Relaxed structures: amorphous SiO2/HfO2 with an oxide layer of 75% Ho and 25% Mo

Each slab has the added oxide between SiO2 below and HfO2 above. Learned potentials melted, quenched and relaxed it. DFT then relaxed only its middle, for up to 12 steps.

A slab (Hf24Ho6Mo2O111Si24), relaxed in r2SCAN:
167
Lattice="10.5 0 0 0 10.5 0 0 0 30" pbc="T T F"
O 3.78 10.468 5.408
O 1.109 0.936 5.487
O 9.047 0.356 5.697
O 6.567 9.819 5.667
O 8.426 7.992 5.825
Si 2.573 0.771 6.167
Si 8.095 9.594 6.199
Si 10.237 1.318 6.322
O 10.096 2.97 6.332
O 6.473 6.124 6.323
Si 5.128 10.182 6.332
O 3.135 2.263 6.506
O 8.878 5.301 6.571
Si 7.968 6.648 6.681
O 5.051 3.951 6.851
O 5.435 1.147 7.014
O 4.681 8.892 7.217
Si 4.541 2.48 7.302
Si 9.962 4.317 7.294
Si 5.628 5.337 7.474
O 0.673 5.413 7.573
O 2.347 10.496 7.603
O 8.275 9.634 7.811
O 10.433 0.871 7.876
O 2.32 7.533 7.992
O 4.578 6.407 8.082
O 7.896 7.128 8.25
Si 3.906 7.888 8.231
Si 0.96 6.769 8.467
O 10.276 7.886 8.455
Si 1.273 0.52 8.707
O 9.624 3.639 8.741
O 6.603 4.826 8.673
Si 8.754 8.41 8.763
O 4.354 2.448 8.908
O 1.865 1.845 9.454
O 4.17 8.642 9.649
O 0.899 10.013 9.895
Si 3.181 2.588 9.996
O 1.221 6.226 9.993
Si 9.164 3.351 10.236
O 2.873 4.136 10.302
Si 6.583 4.777 10.314
O 8.431 8.648 10.296
O 8.528 1.834 10.418
O 8.108 4.468 10.7
O 5.723 3.553 10.953
Si 2.314 5.522 10.954
O 6.05 6.096 11.077
O 10.446 3.574 11.182
O 3.848 1.784 11.284
O 3.514 6.542 11.274
Ho 4.406 9.619 11.441
Si 0.989 10.002 11.53
O 6.297 1.085 11.684
Si 7.94 1.157 11.784
Si 8.897 8.695 11.84
Si 5.264 2.376 11.953
O 0.002 8.785 11.986
O 2.47 9.759 12.008
O 0.397 0.91 12.111
Si 4.871 6.372 12.18
O 8.303 10.153 12.286
O 1.653 5.128 12.392
Si 0.24 4.362 12.569
O 8.319 7.525 12.752
O 5.202 7.901 12.79
O 8.618 2.036 12.976
O 9.563 5.35 12.969
Si 10.223 1.727 13.341
O 4.606 5.348 13.338
O 5.139 2.618 13.487
O 0.46 3.153 13.638
Mo 9.064 6.61 14.339
O 3.921 9.382 14.324
Si 5.315 8.452 14.433
O 6.507 9.489 14.544
O 10.209 0.915 14.693
Ho 3.853 3.878 14.686
O 2.858 1.761 14.798
O 9.269 8.229 15.034
O 7.73 5.847 15.141
O 0.115 6.082 15.176
Ho 8.436 10.175 15.205
Mo 3.161 0.154 15.461
O 5.22 7.288 15.513
O 1.644 10.201 16.113
O 2.181 3.945 16.412
O 4.872 4.289 16.491
Ho 0.514 1.918 16.675
O 4.257 0.303 16.802
O 9.976 3.802 16.913
Hf 0.748 5.329 16.894
Hf 6.205 6.029 16.882
O 9.056 0.559 16.968
O 7.563 7.428 17.385
O 2.215 6.426 17.745
Hf 3.507 3.726 18.047
O 2.403 1.919 18.126
O 7.127 4.984 18.335
O 4.854 6.049 18.472
O 10.063 5.908 18.593
O 2.377 9.248 18.644
O 10.301 2.008 18.731
O 4.772 2.265 18.744
O 10.167 9.091 18.706
O 4.853 9.071 18.753
Hf 9.031 0.405 18.946
Ho 8.821 3.749 18.937
Hf 3.416 7.514 18.933
Hf 3.697 0.365 18.955
Hf 8.747 7.634 18.956
O 7.63 1.81 19.243
O 2.103 4.328 19.449
O 7.695 9.463 19.383
Ho 1.241 2.294 20.24
Hf 6.091 5.529 20.191
Hf 1.019 9.232 20.244
Hf 6.058 2.38 20.318
Hf 0.797 5.753 20.28
O 7.284 7.179 20.29
Hf 6.056 8.93 20.323
O 2.083 7.362 20.418
O 2.345 0.406 20.465
O 5.128 0.401 20.63
O 7.312 3.973 20.626
O 10.14 0.316 20.731
O 4.741 3.996 20.704
O 10.21 4.029 20.707
O 4.749 7.343 20.732
O 10.047 7.427 20.738
O 0.747 2.167 22.391
O 6 2.167 22.397
O 0.75 5.663 22.39
O 6 5.669 22.398
O 0.749 9.164 22.391
O 6.003 9.164 22.396
O 3.475 2.17 22.593
O 8.72 2.168 22.585
O 3.473 5.671 22.592
O 8.723 5.671 22.584
O 3.472 9.171 22.593
O 8.724 9.168 22.585
Hf 4.588 0.42 22.885
Hf 9.838 0.42 22.873
Hf 4.589 3.921 22.882
Hf 9.837 3.919 22.871
Hf 4.587 7.422 22.884
Hf 9.839 7.419 22.872
Hf 2.001 2.168 23.978
Hf 7.254 2.167 23.979
Hf 2.001 5.667 23.978
Hf 7.256 5.669 23.979
Hf 1.999 9.168 23.979
Hf 7.257 9.165 23.979
O 0.708 0.418 24.346
O 0.708 3.919 24.346
O 0.707 7.419 24.346
O 3.148 0.42 24.408
O 5.962 0.418 24.354
O 8.404 0.418 24.401
O 3.149 3.919 24.406
O 5.961 3.921 24.354
O 8.402 3.919 24.398
O 3.147 7.419 24.407
O 5.961 7.423 24.354
O 8.404 7.417 24.402

A slab (Hf24Ho6Mo2O111Si24), relaxed in r2SCAN:
167
Lattice="10.5 0 0 0 10.5 0 0 0 30" pbc="T T F"
O 0.8 4.905 5.439
O 2.121 7.28 5.423
O 3.674 9.359 5.729
O 4.831 1.484 5.833
O 0.813 2.128 5.785
O 10.127 7.461 5.794
O 3.021 3.514 5.9
Si 0.868 6.426 6.007
O 6.137 9.443 6.064
Si 1.425 3.586 6.188
O 0.05 10.174 6.197
Si 4.831 10.38 6.307
Si 3.241 7.932 6.395
Si 4.372 2.923 6.588
O 5.405 4.219 6.573
O 4.287 6.705 6.58
Si 9.913 8.779 6.748
O 6.742 6.724 6.816
Si 0.687 0.964 6.934
O 8.355 8.876 6.978
Si 6.857 8.357 7.06
Si 5.452 5.758 7.186
O 1.055 6.288 7.626
O 2.126 0.716 7.677
O 1.073 3.748 7.763
O 2.691 8.242 7.913
O 4.603 10.493 7.899
O 4.023 2.496 8.132
O 10.264 1.556 8.158
O 0.096 8.623 8.21
Si 3.498 0.993 8.53
Si 1.317 7.613 8.516
O 6.269 8.581 8.546
O 5.309 5.519 8.793
Si 0.381 2.865 8.917
O 9.634 3.673 9.488
O 7.331 4.455 9.647
O 3.354 0.657 10.084
Si 6.223 5.526 10.091
O 1.632 7.325 10.055
Si 6.409 8.592 10.154
O 1.213 2.578 10.306
Si 8.451 3.757 10.552
O 6.644 7.013 10.556
O 4.987 9.133 10.734
O 7.62 9.511 10.674
O 1.114 5.09 11.218
O 8.091 2.355 11.302
O 5.514 4.785 11.33
Si 4.095 10.356 11.309
Si 1.863 6.51 11.423
Si 1.602 3.575 11.543
O 3.206 3.535 11.604
O 8.816 4.938 11.636
Ho 8.588 0.35 11.886
O 3.369 6.141 11.936
O 2.844 9.62 12.15
O 4.932 0.912 12.177
Si 4.156 4.719 12.178
O 0.117 10.099 12.435
O 1.22 7.472 12.551
O 1.02 3.241 13.034
O 6.515 8.717 13.083
Si 8.409 5.098 13.165
Mo 1.374 9.216 13.274
Ho 6.135 2.187 13.423
O 7.416 3.929 13.612
O 4.647 4.273 13.632
O 7.752 6.419 13.833
O 7.647 0.506 13.899
O 9.805 5.029 14.047
Si 0.1 3.603 14.344
O 2.069 10.433 14.476
O 9.723 2.304 14.609
Mo 6.489 9.364 14.618
O 0.294 8.525 14.686
O 5.281 0.275 14.776
Ho 6.157 5.152 15.018
O 2.788 7.801 15.022
Ho 9.187 7.027 15.477
O 5.398 7.989 15.453
O 8.028 9.033 15.55
Hf 3.507 0.853 15.624
O 6.031 2.978 15.58
O 0.738 4.131 15.766
Ho 9.087 0.792 15.921
Si 3.989 7.285 15.951
O 2.449 2.382 16.173
O 4.326 5.685 16.209
Hf 1.505 8.613 16.526
O 7.589 5.875 16.597
O 0.229 10.156 16.776
Si 1.238 3.101 16.923
O 3.151 9.983 16.867
O 0.287 7.074 17.034
Si 6.043 2.336 17.051
O 4.697 1.462 17.246
O 7.345 1.348 17.268
O 0.078 2.086 17.43
O 3.35 7.49 17.45
O 6.049 3.553 18.185
O 1.781 4.045 18.216
Hf 3.717 5.615 18.32
O 5.648 9.55 18.362
Hf 7.323 5.563 18.543
O 9.018 4.371 18.632
O 1.693 9.203 18.621
Hf 0.454 0.374 18.751
O 9.001 10.067 18.791
Hf 3.924 10.399 18.805
Ho 0.17 5.846 18.872
O 5.422 6.027 19.011
Hf 7.024 0.185 19.143
O 8.47 7.046 19.101
O 2.337 1.347 19.157
O 2.398 6.402 19.541
O 5.182 1.215 19.793
O 0.065 1.916 20.111
O 7.528 1.946 20.117
Hf 1.878 3.022 20.174
Hf 5.695 3.07 20.223
Hf 9.046 3.21 20.255
O 3.776 3.919 20.273
Hf 1.946 8.207 20.34
Hf 9.1 8.571 20.26
O 0.151 7.244 20.462
O 7.25 4.461 20.634
O 3.54 9.509 20.592
O 0.354 4.381 20.674
O 0.332 9.743 20.687
O 7.384 9.568 20.756
O 2.033 3.201 22.344
O 5.53 3.203 22.346
O 9.031 3.197 22.348
O 2.032 8.449 22.36
O 9.031 8.446 22.359
O 5.53 8.45 22.36
O 2.032 0.475 22.548
O 5.535 0.475 22.55
O 2.031 5.727 22.545
O 9.034 5.725 22.546
O 9.033 0.47 22.553
O 5.537 5.727 22.55
Hf 0.282 4.612 22.83
Hf 3.783 4.615 22.83
Hf 7.285 4.613 22.834
Hf 0.284 9.861 22.844
Hf 3.783 9.862 22.844
Hf 7.281 9.86 22.846
Hf 9.034 1.946 23.932
Hf 2.034 1.951 23.93
Hf 5.533 1.951 23.931
Hf 2.033 7.194 23.939
Hf 5.535 7.196 23.941
Hf 9.034 7.193 23.939
O 0.285 3.241 24.301
O 3.779 3.243 24.301
O 7.279 3.24 24.303
O 0.283 8.488 24.316
O 3.781 8.488 24.316
O 7.278 8.487 24.317
O 0.283 0.803 24.362
O 3.783 0.804 24.36
O 7.283 0.802 24.366
O 0.282 6.047 24.361
O 3.783 6.048 24.36
O 7.288 6.047 24.364

A slab (Hf24Ho6Mo2O111Si24), relaxed in r2SCAN:
167
Lattice="10.5 0 0 0 10.5 0 0 0 30" pbc="T T F"
O 8.537 1.519 5.422
O 7.318 6.586 5.524
O 7.627 9.33 5.458
O 8.149 4.062 5.697
O 9.685 7.836 5.654
O 0.241 3.421 5.764
O 1.026 5.926 5.928
Si 9.214 2.897 6.081
O 5.529 4.662 6.069
Si 8.112 7.9 6.088
Si 7.677 0.293 6.152
O 2.837 4.144 6.316
Si 7.079 5.138 6.258
Si 0.442 7.311 6.506
O 6.146 0.677 6.586
Si 1.261 4.443 6.566
O 1.574 8.473 6.772
Si 4.309 4.074 6.994
O 4.557 2.524 7.307
O 8.451 0.153 7.57
O 9.367 2.627 7.679
O 7.882 7.853 7.709
O 7.405 5.312 7.85
Si 5.653 1.527 7.905
O 10.353 6.924 7.957
O 3.285 7.091 8.07
O 0.984 4.418 8.185
Si 2.449 8.462 8.156
Si 8.473 1.536 8.439
O 4.376 4.827 8.429
O 7.002 2.208 8.508
O 3.362 9.729 8.504
Si 7.291 6.694 8.698
O 5.745 7.101 8.846
Si 4.351 6.326 9.005
O 5.028 0.887 9.248
O 1.512 8.324 9.449
Si 0.162 7.424 9.494
Si 0.591 4.497 9.739
Si 3.708 0.141 9.802
O 9 1.143 9.912
O 9.712 3.73 10.146
O 8.02 6.346 10.077
O 9.645 8.407 10.199
O 2.531 1.175 10.286
O 0.512 6.021 10.272
O 1.754 3.67 10.513
O 4.046 6.304 10.602
Si 9.351 2.384 10.962
O 4.08 9.794 11.116
Si 1.76 2.228 11.245
O 0.23 1.753 11.589
Si 7.73 6.605 11.682
Ho 9.028 9.491 11.799
O 8.095 2.498 11.895
O 6.37 5.602 11.868
O 7.427 8.176 11.85
Si 4.745 5.827 11.986
O 4.23 4.247 12.236
Ho 6.171 2.998 12.579
O 4.893 1.267 12.733
O 2.371 2.503 12.714
O 8.937 6.162 12.655
Si 4.181 10.333 12.661
O 0.319 8.733 12.955
Si 2.923 3.918 13.267
O 4.363 6.6 13.304
O 2.646 10.172 13.289
O 1.911 5.168 13.371
O 5.03 9.239 13.468
O 8.997 0.637 13.721
Ho 0.209 6.529 13.81
Si 1.506 9.245 13.948
O 6.926 3.844 14.303
O 7.307 8.635 14.549
O 3.547 3.786 14.751
O 1.933 7.901 14.767
Si 5.745 9.077 14.871
Ho 3.549 6.163 15.138
O 0.729 10.274 15.069
Mo 9.868 0.987 15.15
O 10.456 2.69 15.218
O 9.724 7.823 15.521
O 5.74 10.458 15.727
O 5.035 7.906 15.805
Si 8.16 7.955 15.759
O 0.81 5.738 15.951
Hf 6.917 4.319 16.106
O 7.413 6.545 16.171
O 8.777 0.792 16.523
O 5.096 5.083 16.499
O 2.012 1.551 16.744
Ho 4.069 2.808 16.714
O 6.322 2.452 16.756
Hf 0.48 3.998 16.757
O 8.79 4.4 17.029
O 7.733 8.886 17.045
O 2.631 9.234 16.991
Ho 0.836 7.768 17.163
Hf 6.785 0.438 17.355
O 2.408 4.206 17.454
Hf 6.103 7.489 17.545
Mo 2.385 0.228 17.882
O 4.115 0.752 18.126
O 5.761 9.317 18.39
O 0.622 9.814 18.373
O 10.388 3.552 18.654
O 10.106 6.525 18.654
O 4.561 3.399 18.769
O 4.825 6.54 18.801
O 2.134 6.782 18.852
Hf 8.794 5.042 18.981
Hf 3.393 5.077 19.029
O 7.417 6.708 19.023
O 6.633 1.235 19.238
O 1.762 1.491 19.471
O 2.817 9.739 19.846
O 7.18 4.374 20.012
Hf 4.795 10.041 20.009
Hf 5.826 2.827 20.174
Hf 0.772 2.951 20.338
Hf 0.785 6.462 20.307
O 1.999 4.633 20.392
Hf 6.015 6.36 20.43
Hf 0.845 10.148 20.367
O 4.723 4.852 20.837
O 9.936 4.877 20.79
O 0.037 8.309 20.813
O 4.625 1.345 20.914
O 10.169 1.26 20.887
O 5.08 8.208 20.865
O 0.82 3.019 22.511
O 6.067 3.024 22.491
O 0.818 6.524 22.514
O 6.065 6.528 22.493
O 0.819 10.026 22.512
O 6.065 10.035 22.489
O 3.538 3.026 22.695
O 8.792 3.021 22.698
O 3.536 6.528 22.691
O 8.793 6.524 22.701
O 3.536 10.027 22.692
O 8.792 10.023 22.697
Hf 4.655 1.277 22.973
Hf 9.91 1.272 22.993
Hf 4.654 4.777 22.974
Hf 9.907 4.772 22.996
Hf 4.653 8.279 22.972
Hf 9.908 8.275 22.995
Hf 2.074 3.023 24.093
Hf 7.315 3.022 24.079
Hf 2.074 6.525 24.093
Hf 7.315 6.525 24.08
Hf 2.074 10.025 24.094
Hf 7.316 10.026 24.078
O 6.023 1.281 24.45
O 6.022 4.779 24.447
O 6.023 8.284 24.443
O 0.779 1.276 24.47
O 3.223 1.274 24.511
O 8.465 1.271 24.512
O 0.777 4.774 24.47
O 3.221 4.776 24.508
O 8.461 4.772 24.511
O 0.778 8.276 24.471
O 3.223 8.275 24.51
O 8.463 8.275 24.513

A slab (Hf24Ho6Mo2O111Si24), relaxed in r2SCAN:
167
Lattice="10.5 0 0 0 10.5 0 0 0 29" pbc="T T F"
O 0.289 7.352 5.031
O 8.168 8.371 5.03
O 7.539 0.433 5.19
O 8.546 5.795 5.239
O 2.95 8.216 5.236
O 5.524 9.154 5.161
O 7.878 3.098 5.565
Si 9.219 7.242 5.564
Si 7.068 9.426 5.631
O 3.415 0.221 5.892
O 10.325 4.081 5.936
Si 4.06 9.236 5.891
O 9.895 1.526 5.958
Si 1.636 7.568 5.958
Si 8.265 1.59 6.067
O 1.94 2.366 6.085
Si 8.732 4.411 6.058
Si 0.412 2.685 6.501
O 2.099 6.208 6.731
Si 2.875 1.327 6.936
O 1.203 8.597 7.148
O 9.375 7.399 7.182
O 7.112 9.356 7.263
O 4.313 8.902 7.442
O 7.849 1.303 7.645
O 4.19 2.051 7.582
O 8.316 4.594 7.602
Si 10.303 8.498 7.945
O 9.588 9.929 7.895
O 1.874 0.763 8.126
O 0.317 2.795 8.13
O 5.764 4.244 8.131
O 3.12 4.274 8.156
Si 2.657 5.803 8.205
Si 8.041 10.284 8.231
Si 4.426 3.384 8.484
O 3.954 6.67 8.661
Si 7.233 4.474 8.802
Si 4.205 8.239 8.87
Si 1.019 1.763 9.226
O 1.625 5.986 9.427
O 10.462 7.982 9.466
O 2.954 8.909 9.635
O 7.37 5.767 9.74
O 7.798 9.885 9.741
O 7.296 3.16 9.82
O 5.487 8.38 9.829
O 10.381 0.934 10.083
O 4.586 3.038 10.065
O 1.792 2.626 10.392
Si 0.848 7.009 10.389
O 5.846 0.927 10.45
Si 6.06 2.541 10.661
Si 7.033 10.468 11.019
Si 2.756 9.142 11.236
Si 7.477 6.123 11.356
Si 5.491 8.133 11.449
O 0.175 6.08 11.505
O 1.505 8.082 11.5
O 2.562 0.156 11.591
Si 9.808 0.858 11.623
O 8.37 7.421 11.625
O 8.116 1.003 11.665
O 5.955 6.639 11.801
Ho 3.456 2.069 11.943
O 4 8.412 12.015
O 6.457 9.333 11.988
Ho 0.728 4.026 12.079
O 7.938 4.82 12.143
O 5.88 2.792 12.217
O 10.057 2.255 12.405
O 10.092 10.01 12.407
Ho 9.979 7.945 12.76
O 2.6 3.728 13.091
Ho 7.951 3.011 13.154
O 3.646 0.965 13.935
O 10.146 4.509 13.926
O 6.658 0.581 13.951
O 9.973 7.115 14.844
O 7.124 3.261 15.044
O 7.34 8.526 15.099
Ho 2.996 4.298 15.225
Si 10.18 5.466 15.192
Mo 6.717 10.233 15.406
Mo 3.226 1.148 15.611
O 2.019 2.42 15.554
O 5.056 5.037 15.795
O 4.645 2.62 15.887
Si 5.94 3.654 15.991
O 1.115 5.304 15.986
O 2.049 10.369 16.049
O 8.792 5.41 16.095
O 5.007 10.444 16.141
O 8.104 0.462 16.182
Hf 8.566 7.528 16.387
O 9.497 8.892 17.499
O 6.604 3.912 17.556
O 2.971 4.048 17.706
O 7.139 6.695 17.706
O 3.239 1.31 17.846
O 6.667 9.246 17.839
O 2.962 6.601 17.945
O 10.198 1.009 18.044
O 10.147 3.921 17.961
Ho 4.773 5.347 18.028
O 10.045 6.494 17.954
Hf 1.545 0.027 18.131
O 6.624 1.236 18.129
O 3.245 9.323 18.089
Hf 8.45 5.054 18.195
Hf 1.336 5.225 18.205
Hf 8.351 0.015 18.297
Hf 4.957 10.422 18.355
Hf 3.138 2.705 19.409
O 1.187 9.008 19.396
Hf 10.172 2.539 19.453
Hf 6.548 2.645 19.501
Hf 10.047 7.833 19.473
Hf 3.121 7.871 19.458
Hf 6.684 7.865 19.463
O 8.295 3.684 19.644
O 4.869 3.777 19.563
O 1.409 3.771 19.709
O 1.51 1.236 19.842
O 4.966 6.562 19.828
O 5.001 9.018 19.789
O 8.387 9.036 19.784
O 8.445 1.233 19.947
O 4.818 1.256 19.94
O 8.368 6.403 19.912
O 1.324 6.502 19.911
O 3.145 2.384 21.582
O 6.641 2.381 21.58
O 10.144 2.378 21.58
O 3.137 7.632 21.576
O 6.644 7.629 21.578
O 10.146 7.629 21.578
O 3.142 5.106 21.771
O 6.644 5.104 21.772
O 10.144 5.101 21.767
O 3.144 10.357 21.773
O 6.643 10.354 21.77
O 10.144 10.353 21.769
Hf 1.394 0.974 22.063
Hf 4.894 0.974 22.064
Hf 8.394 0.971 22.062
Hf 1.392 6.223 22.06
Hf 4.893 6.221 22.059
Hf 8.395 6.22 22.061
Hf 3.143 3.638 23.165
Hf 6.643 3.636 23.163
Hf 10.144 3.637 23.162
Hf 3.142 8.886 23.16
Hf 6.643 8.886 23.16
Hf 10.144 8.886 23.161
O 1.394 2.346 23.536
O 4.894 2.347 23.537
O 8.393 2.345 23.532
O 1.393 7.595 23.534
O 4.889 7.596 23.527
O 8.395 7.595 23.53
O 1.391 4.788 23.589
O 4.893 4.788 23.59
O 8.395 4.787 23.59
O 1.392 10.037 23.59
O 4.894 10.036 23.59
O 8.393 10.036 23.589

A slab (Hf24Ho6Mo2O111Si24), relaxed in r2SCAN:
167
Lattice="10.5 0 0 0 10.5 0 0 0 30" pbc="T T F"
O 8.62 4.161 5.406
O 5.714 4.137 5.599
O 0.747 5.16 5.564
O 2.702 7.331 5.692
O 5.277 7.773 5.878
O 3.892 2.138 6.026
O 7.341 6.293 6.016
Si 7.195 4.681 6.077
Si 10.064 4.243 6.226
O 3.81 9.864 6.204
O 3.202 4.806 6.315
Si 2.022 5.938 6.281
Si 4.367 3.67 6.449
Si 3.845 8.242 6.446
O 0.061 2.708 6.575
Si 6.628 7.547 6.732
O 7.486 8.92 6.664
O 9.301 0.423 6.845
Si 3.911 0.792 6.984
Si 8.727 9.537 7.496
O 7.202 4.192 7.615
O 9.757 8.275 7.578
Si 9.943 1.676 7.699
O 9.688 4.899 7.677
O 1.394 6.51 7.664
O 2.667 0.768 7.995
O 5.21 1.019 7.98
O 4.679 3.568 8.038
O 3.847 7.892 8.05
O 6.277 7.185 8.299
Si 0.535 7.675 8.384
Si 8.517 4.153 8.534
O 1.433 8.998 8.628
O 8.979 2.593 8.651
O 0.371 0.977 8.831
O 8.257 10.079 8.946
Si 1.675 0.043 9.032
Si 5.148 2.332 8.967
Si 4.896 7.31 9.157
O 6.601 2.538 9.727
O 10.477 7.051 9.796
O 8.054 4.699 9.944
O 3.821 6.31 9.895
O 4.12 2.195 10.228
O 2.235 0.017 10.539
O 5.47 8.053 10.498
Si 8.091 9.979 10.54
Si 6.953 3.768 10.742
O 8.087 8.33 10.653
O 5.456 4.312 11.022
O 2.892 4.327 11.188
O 6.817 0.101 11.279
Si 3.118 5.916 11.302
O 9.492 10.404 11.26
Si 4.168 3.367 11.355
Si 0.056 6.842 11.382
Si 6.8 7.748 11.386
O 7.083 6.192 11.659
O 1.577 6.36 11.697
Si 2.441 10.171 12.107
O 7.726 3.76 12.196
O 9.697 5.651 12.198
O 10.27 8.1 12.335
O 3.073 8.679 12.261
O 1.565 2.437 12.632
Si 8.096 5.318 12.576
O 3.946 6.36 12.637
Si 10.067 9.712 12.605
O 3.498 0.583 12.895
O 4.296 2.931 12.896
O 6.718 8.387 12.86
O 1.044 10.261 12.883
Ho 5.568 10.323 13.049
Si 3.474 7.691 13.527
Mo 2.689 2.435 13.89
O 9.171 9.965 13.886
O 7.789 5.734 14.09
Ho 0.931 5.691 14.263
O 4.737 8.344 14.294
O 2.227 7.299 14.466
O 2.282 4.033 14.623
Hf 6.661 7.334 14.665
O 6.489 0.407 14.841
O 1.874 1.304 15.121
O 4.348 1.825 15.233
Hf 8.274 10.439 15.614
O 9.292 1.747 15.665
O 8.014 8.268 15.722
O 10.096 5.672 15.898
O 6.75 2.984 16.028
O 5.679 6.387 16.044
Mo 5.584 1.743 16.46
Hf 0.554 1.307 16.568
Ho 8.853 3.76 16.639
O 9.788 10.109 17.109
O 7.053 0.605 17.242
Ho 9.467 7.203 17.288
O 0.337 3.015 17.434
O 4.59 0.079 17.63
O 4.784 2.687 17.802
O 7.955 5.589 17.78
Hf 6.074 6.512 17.925
O 1.498 0.509 18.246
O 7.389 8.228 18.274
Ho 2.922 9.326 18.322
O 4.742 7.985 18.52
O 0.864 8.251 18.455
O 8.179 3.196 18.668
Hf 6.156 10.081 18.781
O 4.939 5.219 19.013
O 0.821 5.42 19.022
Hf 10.277 10.21 19.113
O 8.2 10.349 19.518
Ho 0.958 3.349 19.583
Hf 4.837 3.257 19.731
O 6.078 1.367 19.817
Hf 8.132 4.992 19.819
O 9.314 6.695 19.764
O 10.076 1.486 19.932
Hf 1.003 7.016 20.107
Hf 8.068 1.921 20.198
O 6.711 6.524 20.177
Hf 8.019 8.213 20.239
O 3.012 3.391 20.406
Hf 4.448 7.109 20.367
O 2.999 8.817 20.403
O 2.784 6.227 20.6
O 6.629 3.77 20.665
O 9.611 3.945 20.694
O 10.003 8.921 20.661
O 6.179 9.045 20.654
O 1.116 2.489 22.277
O 4.614 2.494 22.274
O 8.123 2.489 22.277
O 1.119 7.738 22.285
O 4.618 7.743 22.282
O 8.127 7.738 22.285
O 1.117 5.017 22.478
O 4.619 5.021 22.47
O 8.119 5.017 22.474
O 1.114 10.266 22.48
O 4.616 10.268 22.474
O 8.119 10.265 22.479
Hf 2.868 3.906 22.758
Hf 6.367 3.907 22.758
Hf 9.868 3.904 22.762
Hf 2.865 9.155 22.767
Hf 6.366 9.155 22.766
Hf 9.868 9.152 22.771
Hf 1.115 1.244 23.865
Hf 4.615 1.244 23.859
Hf 8.117 1.241 23.863
Hf 1.119 6.489 23.869
Hf 4.62 6.491 23.864
Hf 8.121 6.488 23.868
O 2.865 2.539 24.233
O 6.364 2.538 24.229
O 9.866 2.537 24.238
O 2.867 7.787 24.241
O 6.37 7.786 24.238
O 9.871 7.785 24.247
O 2.866 0.098 24.289
O 6.364 0.098 24.287
O 9.865 0.096 24.293
O 2.872 5.344 24.286
O 6.368 5.344 24.285
O 9.867 5.343 24.29
